Relaxed structures from a DFT study of amorphous Ta54Si36C10; melt-quenched

They can include metastable forms, forms that only their symmetry keeps from distorting, and reference structures, such as a clean host or a free molecule. Many lattices were held, and may come from another functional. Learned potentials proposed many of the starting structures, and made any amorphous part.

A cell of the glass (14 C, 50 Si and 76 Ta atoms), relaxed in PBEsol with its volume free:
140
Lattice="12.8438 0 0 0 12.8438 0 0 0 12.8438" pbc="T T T"
Ta 11.021 5.054 0.044
Ta 8.849 3.087 0.076
Ta 10.571 10.429 0.164
C 8.648 11.294 0.207
C 6.375 5.868 0.435
Ta 12.384 7.567 0.397
Si 2.36 11.466 0.55
Si 10.968 1.676 0.559
Ta 0.414 2.856 0.602
C 5.118 10.074 0.593
Si 2.688 1.078 0.811
Si 8.504 8.534 0.751
Ta 8.356 5.906 1.046
Si 7.567 1.045 1.124
Ta 0.267 0.02 1.209
Ta 6.241 3.695 1.28
C 1.498 4.581 1.36
Ta 3.211 3.418 1.569
Ta 3.323 9.38 1.587
Ta 5.136 0.865 1.781
Si 12.759 5.511 1.822
Ta 2.404 6.48 1.985
Si 4.968 6.94 1.968
Ta 0.445 10.025 1.957
Si 10.97 8.894 2.175
Si 10.518 6.55 2.302
Si 11.023 11.845 2.307
Ta 8.625 10.629 2.355
Ta 10.786 3.836 2.46
Si 9.35 1.526 2.563
Ta 5.612 10.663 2.566
C 4.877 2.783 2.783
Si 8.307 3.855 2.789
Si 1.515 1.535 2.93
Ta 2.863 12.052 2.939
C 1.924 8.539 2.962
Si 6.715 5.654 3.15
Ta 7.063 8.262 3.081
Ta 11.829 1.411 3.456
Ta 1.098 3.987 3.454
Ta 4.382 4.781 3.646
Ta 0.173 7.502 3.619
C 4.855 12.48 3.573
Si 0.314 11.994 3.659
Si 6.877 12.709 3.752
Ta 4.007 8.224 4.047
Ta 6.516 2.511 4.098
Si 9.323 8.635 4.182
Ta 3.704 1.709 4.318
Ta 11.343 10.144 4.339
C 5.83 9.514 4.377
Ta 9.652 12.454 4.38
Si 11.191 5.716 4.54
Si 2.297 6.161 4.52
Ta 1.799 10.055 4.582
Ta 8.584 6.229 4.765
Ta 9.304 2.631 4.904
Si 11.8 3.53 4.949
Ta 7.67 10.543 5.288
Ta 4.579 11.167 5.291
Si 2.779 3.945 5.508
Si 6.065 5.755 5.502
C 5.302 1.553 5.641
Si 2.216 12.649 5.639
Ta 0.984 2.117 5.869
Ta 11.112 7.77 6.022
Ta 12.333 12.353 6.034
Ta 0.58 5.164 6.094
Ta 6.054 8.306 6.145
Ta 7.219 0.892 6.274
Si 11.293 1.794 6.423
Si 7.589 3.823 6.374
Ta 1.282 7.765 6.355
Si 3.545 8.969 6.404
Si 12.643 9.831 6.446
Ta 5.067 3.483 6.504
Si 8.687 8.216 6.617
Ta 3.687 6.198 6.705
Si 9.605 0.11 6.791
Ta 10.226 10.419 7.329
Si 6.261 11.426 7.311
Ta 4.36 0.591 7.376
Ta 2.014 10.768 7.434
Ta 9.324 2.723 7.899
Ta 7.71 6.049 7.885
Si 12.037 6.283 7.88
Ta 2.493 3.415 7.974
Ta 12.334 3.509 8.149
C 6.429 0.34 8.184
C 4.464 2.656 8.296
Si 12.538 11.409 8.392
Ta 1.172 0.779 8.526
Si 5.56 7.439 8.457
Ta 7.402 9.409 8.454
Si 10.174 5.038 8.628
Si 2.399 8.38 8.606
Ta 4.481 9.952 8.593
Ta 12.619 8.684 8.711
Ta 10.995 0.614 8.85
Ta 6.515 2.366 8.861
Ta 1.573 5.926 8.887
Ta 8.371 12.406 9.048
Ta 9.829 7.885 9.175
C 9.207 10.247 9.2
Si 3.234 12.093 9.429
C 12.483 1.886 9.63
Si 6.098 5.513 9.942
Ta 5.793 12.093 9.962
Ta 3.812 1.748 10.065
Ta 1.362 10.46 10.173
Ta 10.932 10.895 10.225
Si 8.671 2.126 10.304
Ta 3.888 7.122 10.292
Si 3.204 4.502 10.397
Ta 11.898 6.004 10.449
Si 7.593 7.455 10.466
Ta 1.138 2.996 10.571
Si 5.995 9.461 10.614
Ta 8.827 5.158 10.737
Ta 11.027 3.081 10.767
Si 1.072 7.686 10.814
Si 11.569 8.645 11.093
Ta 8.426 9.922 11.199
Ta 1.876 0.221 11.441
Ta 12.113 0.502 11.371
Si 6.736 3.869 11.515
Ta 3.845 10.174 11.645
Ta 6.527 1.365 11.669
C 12.592 4.195 11.716
Ta 9.314 0.13 11.802
Si 9.828 7.222 11.945
Si 4.362 12.833 12.105
Ta 1.451 5.456 12.232
Si 0.056 11.096 12.215
Si 4.456 2.789 12.306
Ta 4.578 5.401 12.467
Si 1.48 9.255 12.547
Si 3.33 7.591 12.666
Ta 6.088 8.115 12.803
Ta 6.567 11.471 12.792

A cell of the glass (14 C, 50 Si and 76 Ta atoms), relaxed in PBEsol with its volume free:
140
Lattice="12.8124 0 0 0 12.8124 0 0 0 12.8124" pbc="T T T"
Ta 0.563 0.751 0.02
Ta 11.728 3.216 0.369
Ta 2.043 3.196 0.538
C 2.63 7.874 0.496
Si 6.005 4.842 0.562
Ta 0.873 6.657 0.572
Ta 8.176 9.412 0.586
Ta 5.79 11.535 0.662
Ta 2.918 11.556 0.685
Ta 6.318 7.203 0.821
Ta 8.865 2.343 1.041
Ta 3.516 5.752 1.025
Si 6.503 1.222 1.137
Si 8.829 6.895 1.055
Si 0.544 11.115 1.065
Si 11.258 5.521 1.414
Si 2.831 1.036 1.592
Si 12.486 9.003 1.57
Ta 10.805 10.93 1.601
Ta 8.415 12.329 1.619
Ta 4.938 3.082 2.074
Si 6.104 9.298 2.096
Si 0.464 2.046 2.236
Ta 8.069 4.762 2.245
Ta 2.068 9.231 2.235
C 3.019 4.041 2.387
Si 10.089 8.485 2.352
Ta 11.005 0.883 2.486
Si 4.214 10.512 2.644
Ta 0.915 4.576 2.662
Si 5.614 5.791 2.713
Ta 4.9 0.233 2.979
Si 10.277 3.334 2.979
Si 2.033 6.822 3.001
Si 8.451 10.088 3.039
Ta 12.143 7.17 3.245
Ta 1.177 12.544 3.319
C 11.767 11.928 3.371
Ta 7.914 2.005 3.536
Ta 7.546 7.585 3.491
Ta 4.368 7.904 3.67
Ta 2.627 2.388 3.824
Si 9.723 6.128 3.932
Ta 3.652 5.061 4.189
Ta 12.575 10.111 4.176
Ta 9.59 11.867 4.354
Si 6.962 12.63 4.385
Ta 12.421 2.559 4.534
Si 12.178 5.003 4.591
Ta 6.261 9.995 4.643
Ta 6.688 4.75 4.66
Si 10.15 1.517 4.91
Ta 3.005 10.379 4.92
Ta 9.876 8.863 5.011
Si 3.308 0.089 5.078
C 11.993 8.204 5.146
Ta 5.386 2.197 5.203
Ta 1.331 7.849 5.22
Ta 9.494 3.923 5.367
C 7.484 2.988 5.461
C 3.416 3.295 5.517
C 7.54 8.384 5.465
C 10.956 10.635 5.572
Ta 11.938 12.621 5.612
Si 1.277 1.082 5.65
C 1.33 9.917 6.023
Ta 1.558 4.446 6.209
Si 3.299 6.691 6.223
Ta 11.41 6.515 6.311
Ta 8.541 6.638 6.296
Ta 5.865 6.997 6.255
Si 7.817 11.516 6.272
Ta 8.149 1.25 6.527
Ta 5.317 12.257 6.52
Si 4.708 9.43 6.604
Si 11.731 3.764 6.767
Ta 4.462 4.407 6.938
Ta 12.315 9.422 6.997
Ta 3.231 1.75 7.187
Ta 7.205 4.094 7.344
Ta 1.471 11.79 7.338
Ta 7.243 9.376 7.352
Ta 10.062 11.22 7.498
C 12.221 11.607 7.508
Si 0.853 6.742 7.593
Si 9.87 8.449 7.667
Ta 2.477 8.819 7.675
Si 10.654 1.353 7.803
Si 5.879 1.732 7.829
Si 9.673 4.91 7.847
Ta 0.433 1.934 7.889
Si 2.386 3.763 8.608
Si 5.251 10.742 8.607
C 2.112 0.507 8.745
Si 5.739 5.829 8.661
Ta 3.133 6.192 8.794
Ta 7.406 12.316 8.761
Ta 0.008 4.668 8.976
Ta 8.478 2.382 9.181
Ta 8.083 7.063 9.16
Ta 5.144 8.262 9.248
Ta 4.197 0.159 9.299
Si 0.793 9.736 9.406
Si 8.718 9.948 9.384
Ta 4.78 3.421 9.614
Ta 12.062 11.86 9.565
Si 9.759 0.122 9.765
Si 10.459 4.086 9.887
Ta 11.1 9.069 9.85
Si 7.4 4.675 10.071
Si 6.183 1.318 10.224
Si 10.667 6.56 10.173
Si 3.132 9.526 10.164
Ta 0.499 7.153 10.271
Ta 11.822 1.895 10.413
Ta 1.97 1.994 10.405
Ta 1.926 11.865 10.638
C 0.371 0.392 10.773
Ta 6.612 10.568 10.797
Ta 2.097 4.844 11.074
Ta 5.178 5.975 11.205
Si 6.686 8.074 11.307
Si 9.073 8.243 11.269
Si 2.926 7.24 11.355
Si 4.305 11.404 11.39
Si 9.59 2.638 11.553
Ta 9.586 11.059 11.573
Si 12.09 5.35 11.729
Ta 7.955 0.484 11.758
C 0.547 2.899 11.771
Ta 6.838 3.042 11.972
Si 11.941 10.42 11.984
Si 4.214 3.714 12.135
Ta 9.337 5.185 12.073
Ta 1.303 9.177 12.09
Ta 4.343 1.094 12.222
C 7.685 11.302 12.544
Ta 11.083 7.817 12.696
Ta 4.368 8.922 12.747
Si 10.517 0.502 12.784

A cell of the glass (14 C, 50 Si and 76 Ta atoms), relaxed in PBEsol with its volume free:
140
Lattice="12.8247 0 0 0 12.8247 0 0 0 12.8247" pbc="T T T"
Si 12.583 1.287 0.102
Ta 3.436 4.223 0.228
Si 8.83 8.343 0.177
Ta 1.662 9.992 0.208
Ta 3.135 7.29 0.328
Ta 8.065 0.916 0.444
Ta 4.844 1.459 0.368
Ta 11.262 9.693 0.363
Ta 6.031 8.226 0.455
Ta 10.643 2.789 0.723
Ta 2.123 1.492 0.828
C 8.53 3.079 0.826
Ta 6.522 3.744 0.834
Si 9.28 4.943 1.131
Si 0.045 7.617 1.258
Si 4.003 9.699 1.27
Si 9.493 11.478 1.308
Si 0.351 12.031 1.265
Ta 5.934 11.459 1.388
Si 3.303 12.044 1.529
Ta 0.552 3.751 1.572
Si 5.155 5.868 1.701
Ta 7.726 6.706 1.906
Si 2.109 5.705 1.973
C 4.368 7.705 2.068
Si 10.041 0.746 2.152
Si 10.102 7.935 2.217
Ta 8.06 9.602 2.341
Si 0.259 9.849 2.308
Si 6.343 1.267 2.448
Ta 12.472 1.243 2.646
Si 12.025 5.677 2.565
Ta 2.295 8.289 2.814
Si 3.777 1.28 2.876
Ta 8.498 3.016 3.042
Ta 3.726 3.909 2.977
C 6.592 10.791 3.334
Si 11.066 3.327 3.39
Ta 11.328 11.35 3.377
Ta 8.061 12.406 3.442
Si 1.684 2.43 3.512
Ta 5.259 9.011 3.546
Ta 12.157 7.946 3.842
Ta 6.461 5.098 3.926
Si 4.085 6.463 3.854
Ta 1.722 12.474 3.926
Ta 9.766 5.945 4.025
Ta 5.032 12.13 3.968
Si 7.57 7.628 4.227
C 12.444 0.103 4.437
Si 5.509 2.598 4.419
Ta 1.444 5.921 4.371
Si 9.717 9.504 4.427
Si 3.209 10.291 4.441
Ta 10.432 0.971 4.677
C 8.366 4.401 4.746
Si 0.748 9.984 4.738
Si 7.936 1.499 5.116
Si 12.281 4.458 5.173
C 10.536 7.784 5.217
Ta 7.27 10.055 5.214
Ta 3.249 1.816 5.497
Ta 0.175 1.866 5.624
Ta 3.211 7.981 5.698
Ta 4.122 4.672 5.761
Si 1.69 3.896 5.932
Ta 9.92 3.507 6.026
Si 8.083 5.775 6.025
Ta 5.838 7.115 6.049
Si 3.501 12.203 6.03
Ta 9.522 11.564 6.124
Si 0.774 7.716 6.166
Ta 5.848 0.592 6.347
Ta 12.362 12.002 6.319
Ta 6.938 3.6 6.354
Ta 11.634 9.337 6.456
Ta 8.9 8.051 6.559
Ta 11.328 6.264 6.691
Ta 4.921 10.283 6.704
C 4.017 6.517 7.031
Si 1.67 0.373 7.122
Ta 1.955 10.326 7.101
Si 11.003 1.339 7.182
Si 7.283 11.412 7.449
Ta 8.488 0.998 7.503
Si 4.767 2.695 7.524
Ta 2.091 5.803 7.633
Ta 12.441 3.838 7.844
C 10.381 4.638 7.931
Si 6.703 8.704 7.949
Si 9.666 9.969 8.073
Ta 2.289 2.923 8.242
Ta 5.01 5.216 8.394
Ta 3.98 8.211 8.445
Ta 3.818 0.357 8.488
Ta 8.335 5.466 8.534
Si 10.552 7.758 8.573
Ta 0.328 7.751 8.66
Si 0.177 11.295 8.757
Si 6.309 0.271 8.895
Ta 0.065 1.248 8.957
Ta 6.975 2.739 8.955
Ta 10.65 12.29 8.978
Ta 10.057 2.826 9.081
Si 3.689 10.731 9.148
C 3.101 4.63 9.251
Ta 6.172 10.652 9.753
Si 0.602 5.423 9.852
Ta 10.807 5.471 9.911
Ta 8.448 8.413 9.964
Si 8.802 10.881 9.991
Ta 1.606 9.7 10.112
Ta 5.985 7.31 10.159
Ta 11.371 9.655 10.163
Ta 4.196 3.111 10.375
Ta 3.01 6.446 10.423
Ta 8.319 0.471 10.457
Si 6.591 4.714 10.454
Si 2.218 1.217 10.567
Ta 0.07 3.146 11.058
Ta 10.792 1.323 11.214
C 10.827 3.578 11.244
C 6.515 9.11 11.282
Ta 0.244 12.111 11.321
Si 6.466 2.132 11.378
Ta 4.239 9.344 11.396
Ta 8.69 3.493 11.499
Si 10.473 7.58 11.548
C 2.347 8.345 11.547
Ta 0.296 7.633 11.552
Ta 3.472 11.976 11.569
C 0.027 9.879 11.665
Si 10.304 11.681 11.705
Ta 8.168 6.191 11.831
Si 6.078 12.465 11.758
C 3.122 2.279 11.98
Si 5.192 5.853 12.098
Si 1.249 5.306 12.297
Ta 7.805 10.584 12.308
Ta 11.504 5.267 12.634
